Computed properties of MgCoSn2 (Cmcm)

This crystal was modelled from MgIrSn2 (Cmcm; itself a constructed crystal) by replacing Ir by Co.

Method
r2SCAN: meta-GGA DFT (VASP), gave the structure
PBEsol: plane-wave DFT (VASP), relaxed for itself
PET-OMat-S: machine-learned potential, relaxed for itself
vdW-DF2: plane-wave DFT (VASP), relaxed for itself

Computing times, on virtual CPUs of a shared Intel Xeon server
Method | k-points | One run
r2SCAN (VASP) | 10×10×5 | not given
PBEsol (VASP) | 10×10×5 | not given
vdW-DF2 (VASP) | 10×10×5 | not given
revTPSS (VASP) | 10×10×5 | not given
PET-OMat-S | n/a | under 1 s on 1 CPU
PBEsol+DMFT (w2dynamics) | 10×10×4 | 8.9 min on 6 CPUs
One run is the wall time to compute the 8-atom cell from scratch, at fixed geometry with those k-points, plus any analysis of its bands, orbitals and charges, which differs between methods. DMFT's k-points and times are for primitive cells, which can have fewer atoms, and one run covers its bands and all the iterations of its loop.

The properties listed below are for a state with no moment on Co. vdW-DF2 is the second nonlocal van der Waals functional, made for molecules. The density of states is a broadened average over interpolated bands, and can be 20% or more from the value at the Fermi level itself.

Structure
The crystal is orthorhombic (Cmcm). Its primitive cell in POSCAR format:
MgCoSn2
1.0
0 -4.9558 -1.9748
0 4.9558 -1.9748
7.7865 0 0
Mg Sn Co
2 4 2
Direct
0.9372 0.0628 0.25
0.0628 0.9372 0.75
0.6448 0.3552 0.0475
0.3552 0.6448 0.9525
0.3552 0.6448 0.5475
0.6448 0.3552 0.4525
0.2181 0.7819 0.25
0.7819 0.2181 0.75

Stability
At 0 K, PET-OMat-S finds no imaginary vibration in a supercell of 64 atoms.

Properties
Property | Method and value
Formation energy (eV/atom) | r2SCAN gives −0.017, PBEsol gives −0.170, PET-OMat-S gives −0.098, vdW-DF2 gives 0.077
Volume per atom (Å³) | r2SCAN gives 19.05, PBEsol gives 18.81, PET-OMat-S gives 19.56, vdW-DF2 gives 21.59
Bulk modulus (GPa) | PET-OMat-S gives 71
Density of states at E_F (states/eV per atom) | r2SCAN gives 0.36, PBEsol gives 0.40, vdW-DF2 gives 0.57

It has no band gap in r2SCAN, and the states at the Fermi level are mainly Co d and Sn p. Dynamical mean-field theory (PBEsol+DMFT in w2dynamics; U = 7.3 eV and J = 0.88 eV on Co d) describes the paramagnet at 600 K. Such results depend on U and J. The paramagnet is a Fermi liquid. It has a mass enhancement of 1.3 and no large unscreened d moment.